Relaxed point defects in Ga3STe2 (C2/m)

Each is one defect in a periodic cell, named by the atoms that it adds and removes. Nearby atoms may have rearranged, and its site needn't be the most stable one. Unless it was free, the lattice is the bulk crystal's, which may come from another functional.

Te in place of one Ga atom (Ga23S8Te17, charge +2, atomic moments summing to 0.6 μB), loosely relaxed in r2SCAN+rVV10:
48
Lattice="-8.5064 5.9147 0.3773 -2.9525 3.9432 10.0633 8.5064 9.8579 -0.3773" pbc="T T T"
Te 2.587 5.897 -0.029
Te 2.662 9.829 0.315
Te 2.718 13.779 0.299
Ga 0.953 3.952 0.66
Ga 0.93 7.836 0.656
Te -5.792 7.876 0.727
Ga 0.939 11.827 0.742
Ga -7.532 5.89 1.121
Ga 3.483 9.889 2.826
Ga 3.52 13.708 2.838
S 0.564 3.981 3.018
S 0.599 7.771 3.015
S 0.194 11.908 2.979
S 0.185 15.738 2.98
Ga -5.013 7.915 3.251
Te 5.271 11.789 3.266
Te -5.301 11.848 3.564
Te -3.212 5.906 3.712
Te -3.3 9.878 3.691
Te -3.334 13.805 3.678
Ga 1.333 10.078 3.949
Ga 1.298 13.835 3.888
Ga -0.341 5.899 3.997
Ga -7.211 7.716 4.337
Ga 4.377 11.809 5.788
Ga -4.123 5.903 6.248
Ga -4.153 9.871 6.247
Ga -4.167 13.819 6.234
Te 0.382 9.92 6.37
Te 0.437 13.819 6.382
Te 0.216 5.942 6.582
Ga 2.049 7.899 6.707
Te -8.099 7.878 6.782
Ga 2.155 11.856 6.795
S -3.043 3.928 7.053
S -3.079 7.901 7.103
Ga -6.443 9.908 7.097
S -3.092 11.851 7.084
S -3.063 15.77 7.073
Ga -6.37 5.914 7.189
Ga 4.674 13.793 8.89
Ga -3.937 7.894 9.303
Te 2.918 11.847 9.339
Ga -3.95 11.879 9.287
Ga -3.879 15.776 9.276
Te -5.605 5.889 9.72
Te -5.655 9.884 9.677
Te -5.681 13.843 9.665

Te in place of one Ga atom (Ga23S8Te17, charge -2, atomic moments summing to 0.6 μB), relaxed in r2SCAN+rVV10:
48
Lattice="-8.5064 5.9147 0.3773 -2.9525 3.9432 10.0633 8.5064 9.8579 -0.3773" pbc="T T T"
Te 2.575 5.864 0.283
Te 2.75 9.871 0.335
Te 2.745 13.787 0.383
Ga 0.937 7.987 0.705
Ga 0.933 3.764 0.794
Te -5.726 7.808 0.791
Ga 0.979 11.836 0.816
Ga -7.533 5.865 1.168
S -0.266 8.514 2.543
S -0.124 3.455 2.762
Ga 3.384 9.758 2.949
Ga -4.778 11.719 3.002
S 0.196 11.916 3.03
Ga 3.485 13.749 2.95
S 0.162 15.652 2.992
Te 5.118 11.728 3.336
Ga -5.072 7.78 3.376
Te -3.283 5.831 3.698
Te -3.291 9.706 3.734
Te -3.283 13.784 3.699
Ga 1.101 9.812 3.791
Ga 1.27 13.798 3.924
Te 1.706 6.12 4.179
Ga -7.374 7.824 4.201
Ga 4.401 11.809 5.889
Ga -4.747 13.244 5.882
Ga -4.159 5.88 6.189
Ga -4.283 9.756 6.178
Te 0.421 9.885 6.387
Te 0.415 13.828 6.437
Te -8.121 7.892 6.766
Ga 2.151 11.859 6.789
S -3.223 11.735 6.928
Te 0.352 5.936 6.971
S -3.069 7.842 7.01
S -3.064 3.975 7.101
Ga 2.109 7.99 7.13
S -3.051 15.896 7.118
Ga -6.38 5.946 7.183
Ga -6.442 9.87 7.285
Ga 4.662 13.803 8.938
Ga -3.761 7.83 9.232
Ga -3.803 11.817 9.179
Ga -3.754 15.861 9.273
Te 2.917 11.836 9.379
Te -5.566 5.928 9.726
Te -5.441 9.811 9.8
Te -5.422 13.853 9.918

Te in place of one Ga atom (Ga23S8Te17, charge -4, atomic moments summing to 0.6 μB), loosely relaxed in r2SCAN+rVV10:
48
Lattice="-8.5064 5.9147 0.3773 -2.9525 3.9432 10.0633 8.5064 9.8579 -0.3773" pbc="T T T"
Te 2.628 13.823 0.347
Te 2.748 9.798 0.371
Ga 0.941 7.898 0.628
Ga 0.729 3.97 0.791
Te -5.919 8.022 0.824
Ga 0.96 11.771 0.758
Ga -7.564 5.985 1.184
S 0.123 7.978 2.811
Ga 3.383 13.835 2.922
S -0.16 4.022 2.974
Ga 3.708 9.661 2.972
S 0.264 11.712 2.977
S 0.253 15.808 3.007
Te 5.109 11.909 3.304
Ga -5.028 8.64 3.404
Te -5.241 11.647 3.551
Te -3.617 6.026 3.698
Ga 0.832 5.962 3.803
Ga 1.401 9.762 3.77
Ga 1.168 13.756 3.865
Te -2.688 14.175 3.909
Te -2.555 9.423 4.11
Ga -7.314 8.067 4.226
Ga -4.257 12.995 5.607
Ga 4.395 11.903 5.865
Ga -4.288 5.922 6.209
Ga -4.024 9.665 6.201
Te 0.594 9.815 6.272
Te 0.462 5.967 6.419
Te 0.3 13.774 6.398
Ga 2.385 7.882 6.607
Te -8.174 7.959 6.826
Ga 2.149 11.896 6.772
S -3.144 4.051 7.133
Ga -6.325 9.848 7.062
S -3.044 11.626 7.098
Ga -6.526 5.919 7.154
S -3.064 16.019 7.158
S -3.171 7.685 7.286
Ga 4.584 13.854 8.987
Ga -3.919 11.904 9.259
Ga -3.844 15.847 9.268
Ga -4.085 7.805 9.405
Te 2.859 11.837 9.39
Te -5.653 13.874 9.604
Te -5.823 5.867 9.749
Te -5.681 9.927 9.698
Te -0.753 9.789 9.802

S in place of one Ga atom (Ga23S9Te16, charge +1), loosely relaxed in r2SCAN+rVV10:
48
Lattice="-8.5064 5.9147 0.3773 -2.9525 3.9432 10.0633 8.5064 9.8579 -0.3773" pbc="T T T"
Te 2.715 5.963 0.33
Te 2.532 13.756 0.274
Te 2.682 9.969 0.409
Te -5.752 7.888 0.536
Ga 0.959 3.99 0.746
Ga 0.935 7.941 0.791
Ga 0.754 11.763 0.911
S -7.376 5.956 0.951
S 0.13 3.914 2.926
S 0.126 7.909 2.994
Ga 3.394 9.857 2.973
Ga 3.213 13.827 2.99
S 0.016 11.83 3.1
Ga -5.241 7.804 3.264
Ga -5.098 11.82 3.279
Te 5.038 11.882 3.282
S -0.396 15.774 3.372
Te -3.435 5.866 3.557
Te -3.466 9.774 3.585
Te -3.395 13.783 3.674
Ga 1.183 5.906 3.845
Ga 1.17 9.883 3.946
Ga 0.934 13.958 3.919
Ga -7.519 7.727 4.197
Ga 4.405 11.792 5.837
Ga -4.06 5.9 6.13
Ga -4.116 9.862 6.142
Ga -4.132 13.76 6.198
Te 0.425 5.905 6.364
Te 0.466 9.901 6.494
Te 0.489 13.819 6.548
Te -7.96 7.878 6.832
Ga 2.135 7.874 6.761
Ga 2.209 11.869 6.856
S -2.905 3.915 7.017
S -2.985 7.895 6.97
Ga -6.314 9.882 7.142
S -3.028 11.82 7.063
S -3.052 15.734 7.117
Ga -6.249 5.894 7.179
Ga 4.776 13.805 8.763
Ga -3.735 7.94 9.172
Ga -3.838 11.834 9.272
Ga -3.898 15.707 9.287
Te 3.09 11.9 9.442
Te -5.354 5.922 9.746
Te -5.528 9.826 9.698
Te -5.674 13.757 9.72

S in place of one Ga atom (Ga23S9Te16, charge +3), loosely relaxed in r2SCAN+rVV10:
48
Lattice="-8.5064 5.9147 0.3773 -2.9525 3.9432 10.0633 8.5064 9.8579 -0.3773" pbc="T T T"
Te 2.721 6.089 0.327
Te 2.343 13.82 0.329
Te 2.604 9.974 0.395
Te -5.341 8.086 0.535
Ga 1.154 3.989 0.65
Ga 0.878 7.951 0.826
Ga 0.708 11.704 0.947
S -7.714 5.918 1.235
S 0.242 3.939 2.823
S 0.06 15.775 2.801
Ga 3.331 13.843 2.912
S 0.065 7.865 3.017
Ga 3.325 9.854 2.993
S -0.032 11.783 3.121
Ga -4.929 7.874 3.169
Ga -5.051 11.862 3.287
Te 5.013 11.855 3.313
Te -3.325 5.822 3.599
Te -3.314 9.889 3.644
Ga 1.223 5.919 3.847
Te -3.395 13.86 3.753
Ga 1.114 13.712 3.913
Ga 1.108 9.8 3.973
Ga -7.185 7.973 4.115
Ga 4.333 11.827 5.881
Ga -4.035 5.877 6.172
Ga -4.081 9.86 6.156
Ga -4.186 13.771 6.273
Te 0.425 5.857 6.365
Te 0.389 13.867 6.442
Te 0.355 9.861 6.507
Te -7.976 7.864 6.641
Ga 2.07 7.866 6.821
Ga 2.074 11.839 6.804
S -2.946 7.86 6.942
Ga -6.27 5.898 7.119
Ga -6.294 9.853 7.122
S -3.058 11.848 7.122
S -2.972 3.876 7.194
S -3.123 15.799 7.172
Ga 4.479 13.755 8.841
Ga -3.642 7.859 9.157
Ga -3.903 11.773 9.301
Ga -3.986 15.817 9.306
Te 2.819 11.846 9.445
Te -5.479 5.976 9.741
Te -5.49 9.702 9.686
Te -5.838 13.626 9.865

S in place of one Ga atom (Ga23S9Te16, charge -1), loosely relaxed in r2SCAN+rVV10:
48
Lattice="-8.5064 5.9147 0.3773 -2.9525 3.9432 10.0633 8.5064 9.8579 -0.3773" pbc="T T T"
Te 2.584 5.842 0.06
Te 2.642 13.776 0.334
Te 2.725 9.789 0.377
Ga 0.947 3.972 0.669
Ga 1.016 7.773 0.749
Te -5.856 7.867 0.696
Ga 0.954 11.741 0.806
Ga -7.595 5.908 1.11
S 0.014 3.907 2.903
Ga 3.678 9.713 2.9
Ga 3.427 13.86 2.878
S 0.141 15.784 2.941
S 0.247 7.805 2.994
S 0.283 11.735 3.046
Ga -5.23 7.96 3.259
Te 5.143 11.917 3.286
Te -3.42 6.068 3.657
Te -3.712 10.095 3.688
Te -2.822 14.058 3.798
Ga 0.947 5.755 3.918
Ga 1.443 9.78 3.905
Ga 1.217 13.806 3.887
S -5.319 11.902 4.01
Ga -7.418 7.894 4.258
Ga 4.365 11.81 5.817
Ga -4.13 13.606 5.988
Ga -4.22 5.937 6.184
Ga -4.188 9.82 6.291
Te 0.477 9.837 6.354
Te 0.377 13.789 6.402
Te 0.393 5.929 6.486
Te -8.163 7.909 6.795
Ga 2.22 7.881 6.758
Ga 2.145 11.841 6.795
S -3.122 3.996 7.051
S -3.1 7.851 7.079
S -3.063 11.741 7.094
S -3.124 15.813 7.119
Ga -6.445 5.917 7.157
Ga -6.415 9.853 7.237
Ga 4.6 13.812 8.892
Ga -3.911 7.849 9.297
Ga -3.834 11.842 9.331
Ga -3.852 15.786 9.307
Te 2.886 11.83 9.369
Te -5.673 5.91 9.704
Te -5.602 13.798 9.704
Te -5.6 9.86 9.774

S in place of one Ga atom (Ga23S9Te16, charge -3), loosely relaxed in r2SCAN+rVV10:
48
Lattice="-8.5064 5.9147 0.3773 -2.9525 3.9432 10.0633 8.5064 9.8579 -0.3773" pbc="T T T"
Te 2.556 5.859 0.094
Te 2.61 13.78 0.348
Te 2.675 9.816 0.357
Ga 0.926 3.974 0.749
Ga 0.968 7.793 0.656
Te -5.793 7.91 0.79
Ga 0.899 11.765 0.804
Ga -7.553 5.972 1.174
S 0.105 7.851 2.874
Ga 3.592 9.645 2.901
Ga 3.37 13.765 2.9
S 0.081 3.946 2.995
S 0.239 11.737 3.04
S 0.264 15.881 3.016
Ga -4.901 8.034 3.336
Te 5.045 11.832 3.317
Te -3.454 5.831 3.687
Te -2.876 9.53 3.843
Te -2.847 14.072 3.771
Ga 1.327 9.722 3.857
Ga 1.193 13.805 3.927
Ga 0.877 5.928 3.987
S -5.435 11.926 4.142
Ga -7.164 8.002 4.275
Ga -4.456 10.367 5.682
Ga -4.394 13.488 5.767
Ga 4.34 11.81 5.878
Ga -4.145 5.857 6.254
Te 0.404 9.861 6.343
Te 0.314 13.808 6.428
Te 0.34 5.94 6.558
Te -8.053 7.906 6.778
Ga 2.152 7.929 6.805
Ga 2.092 11.856 6.786
S -3.146 11.87 6.993
S -3.094 3.899 7.132
S -3.134 7.685 7.128
S -3.134 15.884 7.148
Ga -6.397 5.866 7.155
Ga -6.322 9.874 7.156
Ga 4.607 13.802 8.968
Ga -3.863 11.888 9.217
Ga -3.854 7.757 9.266
Ga -3.888 15.808 9.295
Te 2.85 11.839 9.383
Te -5.695 5.886 9.745
Te -5.534 9.848 9.682
Te -5.637 13.821 9.729

S in place of one Ga atom (Ga23S9Te16, charge -5), loosely relaxed in r2SCAN+rVV10:
48
Lattice="-8.5064 5.9147 0.3773 -2.9525 3.9432 10.0633 8.5064 9.8579 -0.3773" pbc="T T T"
Te 2.527 5.75 0.076
Te 2.712 9.769 0.383
Te 2.64 13.746 0.374
Te -6.186 7.819 0.535
Ga 1.016 7.746 0.672
Ga 0.763 3.957 0.758
Ga 0.95 11.745 0.804
Ga -7.672 5.81 1.168
Ga -4.876 9.456 2.835
S 0.223 7.895 2.878
Ga 3.434 13.875 2.936
S -0.024 4.057 2.958
Ga 3.688 9.704 2.975
S 0.279 11.677 3.024
S 0.261 15.73 3.005
Te 5.138 11.916 3.326
Te -3.652 6.118 3.678
Ga 0.922 5.906 3.907
Ga 1.412 9.737 3.859
Ga 1.217 13.759 3.887
Te -2.82 14.062 3.857
Ga -6.834 8.03 4.072
S -5.377 11.689 4.12
Te -2.477 9.553 4.169
Ga -4.366 13.084 5.691
Ga 4.368 11.876 5.871
Ga -4.164 9.732 6.081
Ga -4.311 5.938 6.184
Te 0.52 9.788 6.349
Te 0.307 13.755 6.412
Te 0.378 5.943 6.474
Te -8.19 7.914 6.81
Ga 2.29 7.853 6.76
Ga 2.116 11.845 6.765
S -3.187 4.023 7.126
Ga -6.404 9.805 7.102
S -3.118 11.65 7.116
Ga -6.53 5.934 7.178
S -3.237 7.737 7.235
S -3.107 15.974 7.175
Ga 4.524 13.745 8.966
Ga -3.881 11.799 9.307
Ga -3.852 15.845 9.305
Ga -4.063 7.851 9.376
Te 2.76 11.767 9.362
Te -5.735 9.899 9.72
Te -5.574 13.808 9.72
Te -5.75 5.852 9.775

S in place of one Ga atom (Ga23S9Te16, charge +2, atomic moments summing to 0.6 μB), relaxed in r2SCAN+rVV10:
48
Lattice="-8.5064 5.9147 0.3773 -2.9525 3.9432 10.0633 8.5064 9.8579 -0.3773" pbc="T T T"
Te 2.714 6.031 0.32
Te 2.637 9.959 0.387
Te 2.416 13.866 0.38
Te -5.483 8.031 0.558
Ga 1.11 3.948 0.673
Ga 0.901 7.933 0.803
Ga 0.76 11.773 0.887
S -7.778 5.887 1.282
S 0.218 3.919 2.861
Ga 3.342 13.864 2.941
S 0 15.733 2.863
S 0.083 7.866 3.003
Ga 3.346 9.844 2.966
S 0.018 11.793 3.09
Ga -4.972 7.856 3.156
Ga -5.053 11.84 3.26
Te 5.012 11.861 3.325
Te -3.32 5.841 3.632
Te -3.324 9.864 3.622
Te -3.382 13.837 3.702
Ga 1.224 5.915 3.84
Ga 1.118 13.71 3.931
Ga 1.132 9.805 3.951
Ga -7.212 7.937 4.139
Ga 4.337 11.818 5.893
Ga -4.091 9.862 6.141
Ga -4.038 5.884 6.198
Ga -4.181 13.787 6.221
Te 0.424 5.876 6.359
Te 0.363 9.865 6.475
Te 0.398 13.855 6.459
Te -7.985 7.858 6.676
Ga 2.09 7.876 6.801
Ga 2.085 11.829 6.82
S -2.972 7.875 6.976
Ga -6.275 5.892 7.146
Ga -6.304 9.866 7.122
S -3.06 11.85 7.075
S -3.11 15.781 7.141
S -2.986 3.882 7.22
Ga 4.462 13.744 8.88
Ga -3.693 7.901 9.195
Ga -3.863 11.821 9.279
Ga -3.959 15.765 9.312
Te 2.826 11.829 9.434
Te -5.52 9.783 9.685
Te -5.501 5.983 9.762
Te -5.687 13.743 9.757

S in place of one Ga atom (Ga23S9Te16, charge -2, atomic moments summing to 0.6 μB), loosely relaxed in r2SCAN+rVV10:
48
Lattice="-8.5064 5.9147 0.3773 -2.9525 3.9432 10.0633 8.5064 9.8579 -0.3773" pbc="T T T"
Te 2.557 5.869 0.071
Te 2.693 9.846 0.367
Te 2.61 13.816 0.357
Ga 0.92 4.007 0.74
Ga 0.996 7.815 0.687
Te -5.843 7.921 0.757
Ga 0.908 11.788 0.808
Ga -7.598 5.973 1.178
S 0.154 7.871 2.913
Ga 3.609 9.695 2.912
Ga 3.384 13.793 2.902
S 0.02 3.964 2.966
S 0.195 15.859 3.026
S 0.23 11.754 3.05
Ga -5.05 8.018 3.3
Te 5.104 11.869 3.304
Te -3.448 5.912 3.687
Te -3.078 9.661 3.741
Te -2.901 14.013 3.748
Ga 0.928 5.9 3.944
Ga 1.361 9.775 3.859
Ga 1.19 13.817 3.928
S -5.384 11.734 4.037
Ga -7.288 8.006 4.282
Ga -4.412 13.104 5.664
Ga 4.383 11.88 5.872
Ga -4.16 9.741 6.135
Ga -4.219 5.921 6.22
Te 0.501 9.848 6.347
Te 0.319 13.819 6.429
Te 0.387 5.953 6.518
Ga 2.263 7.906 6.729
Te -8.144 7.941 6.794
Ga 2.131 11.897 6.78
S -3.087 11.666 7.012
S -3.116 4.03 7.125
S -3.106 7.78 7.139
S -3.068 15.995 7.143
Ga -6.46 5.929 7.167
Ga -6.37 9.873 7.171
Ga 4.577 13.851 8.962
Ga -3.836 11.866 9.245
Ga -3.915 7.849 9.33
Ga -3.847 15.865 9.267
Te 2.854 11.861 9.376
Te -5.714 5.938 9.738
Te -5.594 9.895 9.73
Te -5.578 13.838 9.655
